Relaxed structures: F-43m Li2AgSb(100) on F-43m InSb(100)

2 cells of Li2AgSb(100) on 2 of InSb(100), with [001] along [001]; the film is strained by −0.8% and −0.8% in the plane and +1.4% along its normal. The learned potential PET-MAD placed the film on the substrate, for up to three pairs of terminations. DFT then relaxed up to 6 Å on each side of the interface, with the rest of the substrate held and the rest of the film rigid, and the same atoms of each slab alone.

The interface (14 Ag, 14 In, 28 Li and 28 Sb atoms), relaxed in r2SCAN+rVV10:
84
Lattice="4.6157 4.6157 0 -4.6157 4.6157 0 0 0 57.6" pbc="T T F"
Sb -0.364 2.307 6.666
In -2.288 6.902 6.691
Sb 0.401 6.923 6.668
In -4.61 4.614 8.363
In 0.002 4.613 8.361
Sb -2.303 4.629 10.02
Sb 2.312 4.602 10.017
In -2.308 2.308 11.633
In 2.308 2.308 11.633
Sb 0 2.308 13.265
Sb 0 6.923 13.265
In 0 0 14.897
In 0 4.616 14.897
Sb -2.308 4.616 16.529
Sb 2.308 4.616 16.529
In -2.308 2.308 18.161
In 2.308 2.308 18.161
Sb 0 2.308 19.793
Sb 0 6.923 19.793
In 0 0 21.425
In 0 4.616 21.425
Sb -2.305 4.602 23.048
Sb 2.305 4.621 23.048
In -2.311 6.919 24.645
In 2.305 6.919 24.682
Sb 0.019 2.137 26.311
Sb -0.025 7.081 26.31
In -0.002 4.609 27.633
Li 2.304 6.915 27.996
Ag -0.004 9.224 28.048
Li 0.341 2.269 29.461
Li -0.347 6.948 29.462
Sb 2.238 4.553 29.57
Sb -2.244 4.662 29.569
Ag 2.304 6.915 31.108
Li -0.001 9.224 31.195
Li -0.003 4.607 31.29
Ag -2.312 6.913 31.366
Sb -0.041 2.277 32.906
Li -2.32 4.548 32.895
Li 2.318 4.667 32.892
Sb 0.034 6.939 32.905
Ag -0.003 4.608 34.574
Li -2.311 6.915 34.574
Li 2.305 6.915 34.574
Ag -0.003 9.223 34.574
Li -0.003 2.3 36.242
Sb -2.311 4.608 36.242
Sb 2.304 4.608 36.242
Li -0.003 6.915 36.242
Li -0.003 4.608 37.911
Ag -2.311 6.915 37.911
Ag 2.305 6.915 37.911
Li -0.003 9.223 37.911
Sb -0.003 2.3 39.58
Li -2.311 4.608 39.58
Li 2.304 4.608 39.58
Sb -0.003 6.915 39.58
Ag -0.003 4.608 41.248
Li -2.311 6.915 41.248
Li 2.305 6.915 41.248
Ag -0.003 9.223 41.248
Li -0.003 2.3 42.917
Sb -2.311 4.608 42.917
Sb 2.304 4.608 42.917
Li -0.003 6.915 42.917
Li -0.003 4.608 44.586
Ag -2.311 6.915 44.586
Ag 2.305 6.915 44.586
Li -0.003 9.223 44.586
Sb -0.01 2.277 46.217
Li -2.35 4.593 46.246
Li 2.34 4.635 46.247
Sb 0.008 6.937 46.219
Ag -0.01 4.607 47.815
Li -2.311 6.917 47.751
Li 2.307 6.922 47.875
Ag 4.609 4.613 48.007
Li 0.205 2.462 49.447
Li -0.208 6.77 49.439
Sb 2.261 4.39 49.68
Sb -2.261 4.822 49.686
Ag 2.308 6.913 50.454
Li 4.611 4.613 50.998

The strained slab of F-43m Li2AgSb(100) alone (14 Ag, 28 Li and 14 Sb atoms), relaxed in r2SCAN+rVV10:
56
Lattice="4.6157 4.6157 0 -4.6157 4.6157 0 0 0 35.84" pbc="T T F"
Li 2.303 6.914 6.458
Ag -0.006 9.221 6.954
Sb -2.115 4.643 7.8
Sb 2.108 4.575 7.81
Li 0.18 2.521 7.993
Li -0.174 6.693 8.01
Ag 2.308 6.919 9.479
Li 0.002 9.226 9.579
Li -0.007 4.604 9.736
Ag -2.313 6.909 9.681
Li -2.341 4.557 11.245
Li 2.338 4.655 11.236
Sb -0.03 2.288 11.253
Sb 0.022 6.926 11.251
Ag -0.005 4.606 12.911
Li -2.312 6.914 12.911
Li 2.303 6.914 12.911
Ag -0.005 9.222 12.911
Li -0.005 2.299 14.58
Sb -2.312 4.606 14.58
Sb 2.303 4.606 14.58
Li -0.005 6.914 14.58
Li -0.005 4.606 16.249
Ag -2.312 6.914 16.249
Ag 2.303 6.914 16.249
Li -0.005 9.222 16.249
Sb -0.005 2.299 17.917
Li -2.312 4.606 17.917
Li 2.303 4.606 17.917
Sb -0.005 6.914 17.917
Ag -0.005 4.606 19.586
Li -2.312 6.914 19.586
Li 2.303 6.914 19.586
Ag -0.005 9.222 19.586
Li -0.005 2.299 21.255
Sb -2.312 4.606 21.255
Sb 2.303 4.606 21.255
Li -0.005 6.914 21.255
Li -0.005 4.606 22.924
Ag -2.312 6.914 22.924
Ag 2.303 6.914 22.924
Li -0.005 9.222 22.924
Sb -0.012 2.275 24.555
Li -2.351 4.591 24.584
Li 2.338 4.634 24.585
Sb 0.007 6.935 24.557
Li -2.313 6.916 26.088
Ag -0.011 4.606 26.152
Li 2.306 6.92 26.213
Ag 4.608 4.611 26.345
Li 0.204 2.46 27.785
Li -0.21 6.768 27.777
Sb 2.259 4.388 28.018
Sb -2.262 4.821 28.023
Ag 2.306 6.912 28.792
Li 4.609 4.612 29.336

The interface (14 Ag, 14 In, 28 Li and 28 Sb atoms), relaxed in r2SCAN+rVV10:
84
Lattice="4.6157 4.6157 0 -4.6157 4.6157 0 0 0 60.48" pbc="T T F"
Sb 0.006 2.305 7.078
In 0.005 0.554 9.186
In 0.006 4.045 9.19
Sb -2.301 4.619 10.714
Sb 2.311 4.62 10.716
In -2.288 6.929 12.375
In 2.287 6.929 12.373
Sb 0 2.308 13.996
Sb 0 6.923 13.996
In 0 0 15.628
In 0 4.616 15.628
Sb -2.308 4.616 17.26
Sb 2.308 4.616 17.26
In -2.308 2.308 18.892
In 2.308 2.308 18.892
Sb 0 2.308 20.524
Sb 0 6.923 20.524
In 0 0 22.156
In 0 4.616 22.156
Sb -2.308 4.616 23.788
Sb 2.308 4.616 23.788
In -2.261 6.91 25.417
In 2.262 6.937 25.417
Sb 0.001 2.303 26.981
Sb 0 6.919 27.119
In 0.41 4.503 28.679
In 4.208 4.718 28.679
Sb -2.305 4.607 30.113
Li 0.006 6.917 30.232
Ag 2.308 4.613 30.554
Li 0.009 0.295 31.824
Li -0.004 4.314 31.831
Sb -2.27 2.326 32.022
Sb 2.279 2.281 32.018
Ag 0.003 6.919 33.583
Li -2.306 4.613 33.725
Li 2.313 4.609 33.694
Ag 0.007 2.302 33.764
Sb 0.028 4.635 35.36
Li -2.258 6.921 35.365
Li 2.269 6.916 35.364
Sb -0.02 9.202 35.361
Li 0.005 2.303 37.04
Ag -2.303 4.611 37.04
Ag 2.312 4.611 37.04
Li 0.004 6.918 37.04
Sb -2.303 2.303 38.708
Li -4.611 4.611 38.708
Li 0.005 4.611 38.708
Sb -2.303 6.918 38.708
Ag 0.005 2.303 40.377
Li -2.303 4.611 40.377
Li 2.312 4.611 40.377
Ag 0.004 6.918 40.377
Li -2.303 2.303 42.046
Sb -4.611 4.611 42.046
Sb 0.005 4.611 42.046
Li -2.303 6.918 42.046
Li 0.005 2.303 43.714
Ag -2.303 4.611 43.714
Ag 2.312 4.611 43.714
Li 0.004 6.918 43.714
Sb -2.303 2.303 45.383
Li -4.611 4.611 45.383
Li 0.005 4.611 45.383
Sb -2.303 6.918 45.383
Ag 0.005 2.303 47.052
Li -2.303 4.611 47.052
Li 2.312 4.611 47.052
Ag 0.004 6.918 47.052
Sb 0.026 4.622 48.685
Sb 4.597 4.604 48.683
Li 2.297 6.88 48.712
Li -2.276 6.954 48.713
Li 0.006 2.303 50.217
Ag -2.304 4.604 50.281
Li 0.011 6.921 50.342
Ag 2.317 4.608 50.473
Li 0.166 0.203 51.913
Li -0.141 4.406 51.905
Sb 2.095 2.259 52.146
Sb -2.088 2.353 52.152
Ag 0.002 6.921 52.921
Li 2.318 4.609 53.464
